Relaxed surfaces of CuInZn2Te2Se2 (C2)

Miller indices refer to the conventional cell with roughly a = 13.2 Å, b = 5.9 Å, c = 5.9 Å, beta = 116.6°. A slab's termination, or an adsorbate's site, needn't be the most stable one. Unless it was free, the lattice is the bulk crystal's, which may come from another functional.

A (11-1) slab (3 Cu, 3 In, 6 Se, 6 Te and 6 Zn atoms), relaxed in r2SCAN+rVV10 with the first 8 atoms held:
24
Lattice="7.2563 0 0 2.429 6.8448 0 0 0 25.0433" pbc="T T F"
Zn 8.422 3.485 11.371
Se 8.445 5.954 11.358
Te 3.61 2.54 11.623
Zn 6.124 6.749 11.567
In 2.485 6.758 13.482
Te 7.206 2.69 13.573
Se 4.955 5.903 13.57
Cu 4.782 3.502 13.685
Te 8.616 6.019 6.998
Se 3.652 2.562 7.196
Zn 4.046 0.246 7.803
Zn 1.553 3.631 7.867
In 4.939 3.378 9.304
Cu 9.456 6.794 9.297
Se 7.367 2.426 9.395
Te 4.729 6.132 9.437
Se 3.547 2.489 15.516
Zn 3.514 0.009 15.642
Zn 1.241 3.289 15.814
Te 8.425 5.931 15.774
In 5.215 3.607 17.114
Cu 0.349 0.345 17.199
Se 7.41 2.556 17.856
Te 4.918 6.181 17.968

A (101) slab (5 Cu, 5 In, 10 Se, 10 Te and 10 Zn atoms), relaxed in r2SCAN+rVV10:
40
Lattice="5.9173 0 0 0 16.7579 0 0 0 22.9241" pbc="T T F"
Te 4.553 2.023 6.911
Te 4.377 6.221 6.996
Se 4.338 10.346 7.065
Se 4.348 14.698 7.288
Zn 5.541 8.358 7.716
Cu 5.602 4.172 7.751
Zn 5.615 16.668 7.907
In 5.38 12.438 7.983
In 2.98 2.161 9.18
Se 1.487 4.3 9.256
Zn 3.112 6.188 9.251
Te 1.711 8.464 9.252
Cu 3.384 10.507 9.283
Zn 2.992 14.778 9.342
Se 1.521 16.714 9.454
Te 1.705 12.487 9.552
Zn 0.09 4.316 11.25
Se 4.442 6.217 11.43
Te 4.599 14.679 11.448
Cu 0.182 0 11.462
Te 4.599 2.079 11.476
In 0.033 8.379 11.462
Se 4.442 10.541 11.495
Zn 0.09 12.442 11.674
Te 1.705 4.271 13.372
Se 1.521 0.044 13.47
Zn 2.992 1.98 13.582
Cu 3.384 6.251 13.641
Te 1.711 8.294 13.673
Zn 3.112 10.57 13.673
Se 1.487 12.458 13.668
In 2.98 14.597 13.744
In 5.38 4.319 14.941
Zn 5.615 0.089 15.017
Zn 5.541 8.4 15.208
Cu 5.602 12.586 15.173
Se 4.348 2.06 15.636
Se 4.338 6.412 15.859
Te 4.377 10.537 15.928
Te 4.553 14.735 16.013

A (11-1) slab (3 Cu, 3 In, 6 Se, 6 Te and 6 Zn atoms), relaxed in r2SCAN+rVV10 with the first 8 atoms held:
24
Lattice="7.2563 0 0 2.429 6.8448 0 0 0 25.0447" pbc="T T F"
Se 7.367 2.489 11.446
In 4.898 3.344 11.358
Te 4.792 6.121 11.449
Cu 7.194 0.088 11.561
Zn 8.422 3.485 13.435
Se 8.445 5.954 13.422
Zn 6.124 6.749 13.63
Te 3.61 2.54 13.687
Te 7.3 2.814 7.056
Se 5.045 5.932 7.171
In 0.41 0.206 7.701
Cu 5.096 3.702 7.907
Zn 3.563 0.038 9.195
Se 3.571 2.515 9.245
Zn 1.211 3.301 9.36
Te 8.412 5.939 9.546
Te 7.141 2.702 15.59
Se 4.947 5.843 15.624
In 2.493 6.773 15.568
Cu 4.645 3.393 15.911
Zn 3.867 0.315 17.14
Zn 1.716 3.521 17.206
Se 3.707 2.531 17.933
Te 8.527 5.996 17.95

A (210) slab (5 Cu, 5 In, 10 Se, 10 Te and 10 Zn atoms), relaxed in r2SCAN+rVV10 with the first 8 atoms held:
40
Lattice="5.9278 0 0 -0.0164 16.7546 0 0 0 22.9219" pbc="T T F"
In 5.92 0.113 11.36
Se 1.555 2.209 11.419
Zn 0.126 4.222 11.442
Se 1.384 6.337 11.359
Zn 5.769 12.598 11.44
Te 1.362 10.444 11.545
Te 1.561 14.589 11.501
Cu 5.911 8.288 11.563
Te 1.67 1.926 6.958
Se 1.466 10.49 7.057
Te 1.582 14.569 7.072
Se 1.673 6.416 7.201
In 0.448 4.213 7.712
Zn 0.496 8.448 7.774
Cu 0.442 12.458 7.85
Zn 0.29 16.629 7.808
In 2.89 10.699 9.196
Zn 3.024 14.668 9.212
Se 4.329 0.065 9.281
Cu 2.777 1.991 9.299
Se 4.54 12.707 9.325
Zn 2.856 6.345 9.364
Te 4.476 8.38 9.432
Te 4.283 4.116 9.463
Se 4.423 8.483 13.437
Se 4.304 12.685 13.454
Zn 2.789 2.133 13.622
Te 4.553 4.102 13.588
In 2.886 6.312 13.561
Zn 3.075 10.529 13.574
Te 4.295 16.693 13.64
Cu 2.732 14.58 13.797
In 0.503 12.855 14.91
Zn 0.269 8.407 15.02
Zn 0.492 0.165 15.127
Cu 0.555 4.121 15.191
Se 1.631 2.129 15.719
Te 1.627 10.501 15.808
Te 1.473 6.349 15.938
Se 1.581 14.904 15.895

A (30-1) slab (5 Cu, 5 In, 10 Se, 10 Te and 10 Zn atoms), relaxed in r2SCAN+rVV10:
40
Lattice="5.9173 0 0 0 16.781 0 0 0 22.9163" pbc="T T F"
Te 4.463 4.44 6.923
Se 4.391 12.58 7.094
Te 4.549 16.732 7.066
Se 4.443 8.42 7.219
Cu 3.514 10.505 7.739
In 3.206 2.23 7.826
Zn 3.284 14.558 7.757
Zn 3.203 6.527 7.863
Cu 5.769 4.219 9.143
Zn 5.742 8.308 9.224
Se 1.249 6.243 9.26
Te 1.505 10.351 9.261
In 5.657 12.472 9.34
Zn 5.831 0.109 9.399
Se 1.251 2.201 9.487
Te 1.417 14.743 9.479
Se 4.262 -0.001 11.325
Zn 2.829 2.033 11.43
Te 4.437 4.128 11.354
In 2.661 6.291 11.458
Zn 2.829 10.548 11.486
Cu 3.058 14.681 11.458
Te 4.437 8.453 11.562
Se 4.262 12.582 11.591
Se 1.251 10.38 13.43
Te 1.417 14.619 13.437
Zn 5.831 12.473 13.517
In 5.657 0.109 13.576
Te 1.505 2.23 13.655
Zn 5.742 4.273 13.692
Se 1.249 6.338 13.656
Cu 5.769 8.362 13.774
Zn 3.203 6.054 15.053
In 3.206 10.351 15.09
Cu 3.514 2.076 15.177
Zn 3.284 14.804 15.159
Se 4.443 4.162 15.697
Se 4.391 0.001 15.823
Te 4.549 12.63 15.85
Te 4.463 8.141 15.993

A (001) slab (6 Cu, 6 In, 12 Se, 12 Te and 12 Zn atoms), relaxed in r2SCAN+rVV10 with the first 22 atoms held:
48
Lattice="7.2563 0 0 2.431 10.8062 0 0 0 30.2559" pbc="T T F"
Te 6.075 0.989 11.917
Te 3.663 6.392 11.917
Cu 2.491 4.186 12.475
Cu 7.335 9.589 12.475
Te 7.323 4.786 13.033
Te 4.91 10.189 13.033
Zn 5.991 2.698 13.925
Zn 3.578 8.101 13.925
Se 3.67 3.362 14.409
Se 8.513 8.765 14.409
In 2.373 1.208 15.128
In 7.217 6.611 15.128
Se 7.16 1.68 15.847
Se 4.747 7.083 15.847
Zn 3.692 4.912 16.331
Zn 8.536 10.315 16.331
Te 1.248 5.314 17.223
Te 6.092 10.717 17.223
Cu 7.333 3.108 17.781
Cu 4.92 8.511 17.781
Te 4.908 3.708 18.339
Te 2.495 9.111 18.339
Te 4.851 0.445 7.52
Te 2.303 6.059 7.496
Cu 4.492 5.294 8.149
Zn 1.427 4.194 9.006
Zn 6.065 9.624 9.037
Se 3.677 9.914 9.011
Se 6.227 4.34 9.218
In 4.856 2.08 9.664
In 2.467 7.755 9.77
Se 2.416 2.697 10.565
Se 7.217 8.117 10.552
Zn 1.224 0.524 10.991
Zn 6.093 5.995 11.067
Zn 8.429 7.038 19.196
Zn 3.651 1.603 19.26
Se 1.252 2.183 19.689
Se 6.078 7.593 19.698
In 7.134 0.062 20.509
In 4.867 5.382 20.576
Se 2.288 5.825 21.042
Se 4.704 0.643 21.244
Zn 5.782 9.472 21.157
Zn 7.997 3.886 21.292
Cu 2.796 7.747 22.091
Te 3.739 9.871 22.715
Te 6.049 4.335 22.788
